Relaxed structures: P-6m2 MoC(11-20) on R-3 MgPSe3(0001)

8 cells of MoC(11-20) on 3 of MgPSe3(0001), with [0001] along [10-10]; the film is strained by −1.8% and −4.9% in the plane and +2.0% along its normal. The learned potential PET-MAD placed the film on the substrate, for up to three pairs of terminations. DFT then relaxed up to 6 Å on each side of the interface, with the rest of the substrate held and the rest of the film rigid, and the same atoms of each slab alone.

The interface (64 C, 18 Mg, 64 Mo, 18 P and 54 Se atoms), relaxed in r2SCAN+rVV10:
218
Lattice="0 11.0709 0 -9.5877 -5.5354 0 0 0 43.2" pbc="T T F"
Se -8.503 -3.698 6.9
Se -5.344 -1.861 6.901
Se -8.533 0.018 6.9
Se -2.141 0.018 6.9
Se -5.307 1.837 6.9
Se -8.54 3.675 6.901
Se -2.148 3.675 6.901
Se -5.337 5.553 6.9
Se -2.111 7.373 6.9
P -6.393 -3.691 7.503
P -3.197 1.844 7.503
P -0.001 7.38 7.503
Mg -3.2 -1.844 8.607
Mg -6.395 0.001 8.624
Mg -0.004 0.001 8.624
Mg -6.395 3.691 8.607
Mg -0.004 3.691 8.607
Mg -3.2 5.537 8.624
P -6.393 -3.688 9.716
P -3.197 1.847 9.716
P -0.001 7.382 9.716
Se -7.456 -1.867 10.321
Se -4.244 0.017 10.322
Se -7.48 1.856 10.325
Se -1.088 1.856 10.325
Se -4.26 3.669 10.321
Se -7.44 5.552 10.322
Se -1.048 5.552 10.322
Se -4.284 7.391 10.325
Se -1.065 9.204 10.321
Se -8.553 -3.698 13.609
Se -5.318 -1.815 13.609
Se -8.501 -0.022 13.609
Se -2.109 -0.022 13.609
Se -5.357 1.837 13.609
Se -8.514 3.72 13.609
Se -2.122 3.72 13.609
Se -5.305 5.513 13.609
Se -2.161 7.373 13.609
P -6.392 0 14.212
P 0 0 14.212
P -3.196 5.535 14.212
Mg -6.392 -3.69 15.295
Mg -3.196 -1.845 15.345
Mg -3.196 1.845 15.295
Mg -6.392 3.69 15.345
Mg 0 3.69 15.345
Mg 0 7.381 15.295
P -6.392 0 16.428
P 0 0 16.428
P -3.196 5.535 16.428
Se -7.427 -1.837 17.032
Se -4.283 0.022 17.032
Se -7.465 1.815 17.032
Se -1.073 1.815 17.032
Se -4.231 3.698 17.032
Se -7.479 5.558 17.032
Se -1.087 5.558 17.032
Se -4.269 7.351 17.032
Se -1.035 9.234 17.032
Se -5.292 -1.947 20.109
Se -1.979 7.325 20.145
Se -2.037 -0.073 20.186
Se -2.034 3.599 20.285
Se -5.434 5.383 20.415
Se -8.545 -3.645 20.522
Se -5.438 1.899 20.544
Se -8.586 -0.125 20.637
P -3.145 9.14 20.649
Se -8.509 3.643 20.922
P -0.087 3.607 21.448
P -6.343 3.694 21.604
Mg -3.144 5.462 21.703
Mg -3.143 1.775 21.794
Mg -6.256 -0.19 21.86
Mg -6.288 7.352 21.899
Mg -9.575 -5.414 22.168
Mg -0.081 7.229 22.21
P -2.862 9.086 22.761
Se -4.005 -0.222 23.51
Se -4.033 7.319 23.474
Se -7.425 1.252 23.829
Se -1.442 1.673 23.934
Se -7.529 6.119 23.891
Se -1.46 5.413 23.961
Se -4.143 3.432 24.068
Se -6.603 -1.916 24.271
P -0.053 3.536 24.286
P -6.51 3.309 24.418
Se -0.98 9.03 24.784
Mo -7.723 -3.465 26.044
C -9.318 -2.051 26.082
Mo -3.006 -0.672 26.089
Mo -7.736 -0.599 26.091
Mo -3.009 2.095 26.079
Mo -7.738 4.856 26.098
Mo -3.019 4.878 26.075
Mo -3.01 7.644 26.082
Mo -7.75 2.078 26.225
C -9.287 3.48 26.242
C -9.246 -4.822 26.319
C -4.429 -2.045 26.291
C -9.265 0.698 26.314
C -4.494 0.734 26.332
C -4.5 6.236 26.303
C -4.443 3.481 26.476
C -2.219 3.481 27.517
C -7.003 -2.042 27.559
Mo -5.356 -0.662 27.613
C -7.008 0.694 27.641
C -2.188 0.723 27.571
Mo -0.56 2.095 27.57
Mo -5.396 4.879 27.641
Mo -0.576 4.863 27.578
C -2.205 6.242 27.567
C -7.025 6.264 27.577
Mo -5.366 7.632 27.595
Mo -0.582 7.617 27.625
C -2.212 9.012 27.585
Mo -0.568 10.415 27.606
Mo -5.388 2.094 27.655
C -7.028 3.495 27.651
C -9.405 -4.813 29.085
Mo -7.774 -3.43 29.077
C -9.401 -2.055 29.063
C -4.598 -2.053 29.086
Mo -7.779 -0.673 29.09
Mo -2.973 -0.671 29.087
C -9.416 0.707 29.091
C -4.592 0.714 29.104
Mo -7.787 2.1 29.124
Mo -2.972 2.098 29.078
C -9.408 3.484 29.098
C -4.596 3.485 29.119
Mo -7.784 4.87 29.108
Mo -2.978 4.87 29.076
C -4.601 6.254 29.093
Mo -2.98 7.635 29.089
C -7.006 -2.054 30.575
Mo -5.382 -0.67 30.571
C -7.011 0.709 30.58
C -2.21 0.722 30.576
Mo -5.382 2.098 30.58
Mo -0.589 2.101 30.564
C -7.003 3.487 30.591
C -2.213 3.481 30.568
Mo -5.383 4.871 30.577
Mo -0.593 4.865 30.565
C -2.216 6.245 30.575
C -7.011 6.259 30.573
Mo -5.384 7.636 30.57
Mo -0.597 7.633 30.574
C -2.215 9.02 30.576
Mo -0.592 10.404 30.571
C -9.405 -4.823 32.054
Mo -7.784 -3.435 32.059
C -9.405 -2.055 32.054
C -4.611 -2.055 32.054
Mo -7.784 -0.667 32.059
Mo -2.99 -0.667 32.059
C -9.405 0.713 32.054
C -4.611 0.713 32.054
Mo -7.784 2.101 32.059
Mo -2.99 2.101 32.059
C -9.405 3.481 32.054
C -4.611 3.481 32.054
Mo -7.784 4.869 32.059
Mo -2.99 4.869 32.059
C -4.611 6.248 32.054
Mo -2.99 7.636 32.059
C -7.008 -2.054 33.532
Mo -5.393 -0.668 33.532
C -7.008 0.713 33.532
C -2.214 0.713 33.532
Mo -5.393 2.1 33.532
Mo -0.599 2.1 33.532
C -7.008 3.481 33.532
C -2.214 3.481 33.532
Mo -5.393 4.868 33.532
Mo -0.599 4.868 33.532
C -7.008 6.249 33.532
C -2.214 6.249 33.532
Mo -5.393 7.635 33.532
Mo -0.599 7.635 33.532
C -2.214 9.017 33.532
Mo -0.599 10.403 33.532
C -9.396 -4.823 35.016
Mo -7.77 -3.436 35.014
C -9.396 -2.055 35.016
C -4.602 -2.055 35.016
Mo -7.77 -0.669 35.014
Mo -2.976 -0.669 35.014
C -9.396 0.712 35.016
C -4.602 0.712 35.016
Mo -7.77 2.099 35.014
Mo -2.976 2.099 35.014
C -9.396 3.48 35.016
C -4.602 3.48 35.016
Mo -7.77 4.867 35.014
Mo -2.976 4.867 35.014
C -4.602 6.248 35.016
Mo -2.976 7.634 35.014
C -6.903 -2.053 36.338
C -6.903 0.715 36.338
C -2.109 0.715 36.338
C -6.903 3.483 36.338
C -2.109 3.483 36.338
C -6.903 6.25 36.338
C -2.109 6.25 36.338
C -2.109 9.018 36.338
Mo -5.442 -0.668 36.417
Mo -5.442 2.1 36.417
Mo -0.649 2.1 36.417
Mo -5.442 4.868 36.417
Mo -0.649 4.868 36.417
Mo -5.442 7.635 36.417
Mo -0.649 7.635 36.417
Mo -0.649 10.403 36.417

The strained slab of P-6m2 MoC(11-20) alone (64 C and 64 Mo atoms), relaxed in r2SCAN+rVV10:
128
Lattice="0 11.0709 0 -9.5877 -5.5354 0 0 0 24" pbc="T T F"
C -9.087 -5.008 6.929
Mo -7.62 -3.625 6.869
C -9.087 -2.24 6.929
C -4.293 -2.24 6.929
Mo -7.62 -0.857 6.869
Mo -2.826 -0.857 6.869
C -9.087 0.528 6.929
C -4.293 0.528 6.929
Mo -7.62 1.911 6.869
Mo -2.826 1.911 6.869
C -9.087 3.296 6.929
C -4.293 3.296 6.929
Mo -7.62 4.678 6.869
Mo -2.826 4.678 6.869
C -4.293 6.063 6.929
Mo -2.826 7.446 6.869
C -6.797 -2.237 8.295
Mo -5.178 -0.853 8.291
C -6.797 0.531 8.295
C -2.003 0.531 8.295
Mo -5.178 1.914 8.291
Mo -0.384 1.914 8.291
C -6.796 3.299 8.295
C -2.003 3.298 8.295
Mo -5.178 4.682 8.291
Mo -0.384 4.682 8.291
C -6.796 6.066 8.295
C -2.003 6.066 8.295
Mo -5.178 7.45 8.291
Mo -0.384 7.45 8.291
C -2.003 8.834 8.295
Mo -0.384 10.217 8.291
C -9.203 -5.005 9.773
Mo -7.58 -3.621 9.779
C -9.203 -2.238 9.773
C -4.41 -2.238 9.773
Mo -7.58 -0.854 9.779
Mo -2.787 -0.854 9.778
C -9.203 0.53 9.773
C -4.41 0.53 9.773
Mo -7.58 1.914 9.779
Mo -2.787 1.914 9.778
C -9.203 3.298 9.773
C -4.41 3.298 9.773
Mo -7.58 4.682 9.778
Mo -2.787 4.682 9.778
C -4.41 6.065 9.773
Mo -2.787 7.45 9.778
C -6.809 -2.237 11.261
Mo -5.186 -0.854 11.254
C -6.809 0.53 11.261
C -2.015 0.53 11.261
Mo -5.186 1.914 11.254
Mo -0.393 1.914 11.254
C -6.809 3.298 11.261
C -2.015 3.298 11.261
Mo -5.186 4.682 11.254
Mo -0.393 4.681 11.254
C -6.809 6.066 11.261
C -2.015 6.066 11.261
Mo -5.186 7.449 11.254
Mo -0.393 7.449 11.254
C -2.015 8.834 11.261
Mo -0.393 10.217 11.254
C -9.206 -5.008 12.74
Mo -7.584 -3.62 12.746
C -9.206 -2.24 12.74
C -4.412 -2.24 12.74
Mo -7.584 -0.852 12.746
Mo -2.791 -0.852 12.746
C -9.206 0.527 12.74
C -4.412 0.528 12.74
Mo -7.584 1.915 12.746
Mo -2.791 1.915 12.746
C -9.206 3.295 12.74
C -4.412 3.295 12.74
Mo -7.584 4.683 12.746
Mo -2.791 4.683 12.746
C -4.412 6.063 12.74
Mo -2.791 7.451 12.746
C -6.808 -2.24 14.219
Mo -5.193 -0.853 14.218
C -6.808 0.528 14.219
C -2.014 0.528 14.219
Mo -5.193 1.915 14.218
Mo -0.4 1.915 14.218
C -6.808 3.296 14.219
C -2.014 3.296 14.219
Mo -5.193 4.682 14.218
Mo -0.4 4.682 14.218
C -6.808 6.064 14.219
C -2.014 6.064 14.219
Mo -5.193 7.45 14.218
Mo -0.4 7.45 14.218
C -2.014 8.831 14.219
Mo -0.4 10.218 14.218
C -9.197 -5.008 15.703
Mo -7.571 -3.622 15.701
C -9.197 -2.241 15.703
C -4.403 -2.241 15.703
Mo -7.571 -0.854 15.701
Mo -2.777 -0.854 15.701
C -9.197 0.527 15.703
C -4.403 0.527 15.703
Mo -7.571 1.914 15.701
Mo -2.777 1.914 15.701
C -9.197 3.295 15.703
C -4.403 3.295 15.703
Mo -7.571 4.681 15.701
Mo -2.777 4.681 15.701
C -4.403 6.063 15.703
Mo -2.777 7.449 15.701
C -6.704 -2.238 17.024
C -6.704 0.53 17.024
C -1.91 0.53 17.024
C -6.704 3.297 17.024
C -1.91 3.297 17.024
C -6.704 6.065 17.024
C -1.91 6.065 17.024
C -1.91 8.833 17.024
Mo -5.243 -0.853 17.104
Mo -5.243 1.915 17.104
Mo -0.449 1.915 17.104
Mo -5.243 4.682 17.104
Mo -0.449 4.682 17.104
Mo -5.243 7.45 17.104
Mo -0.449 7.45 17.104
Mo -0.449 10.218 17.104
